Relaxed structures from a DFT study of the gas-phase insertion MoO2Cl2 + SiF2 → MoO2(SiClF2)Cl

They can include metastable forms and fragments. Learned potentials proposed many of the starting structures.

A free molecule (2 Cl, 2 F, 1 Mo, 2 O and 1 Si atoms, singlet), relaxed in ωB97X-D3(BJ):
8
pbc="F F F"
Mo 0.82 0.915 -0.504
Cl 1.411 0.21 -2.548
F -1.219 -0.317 2.021
Si -0.831 -0.717 0.54
F -2.173 -0.788 -0.303
Cl 0.017 -2.557 0.548
O 1.997 0.907 0.67
O -0.022 2.347 -0.423
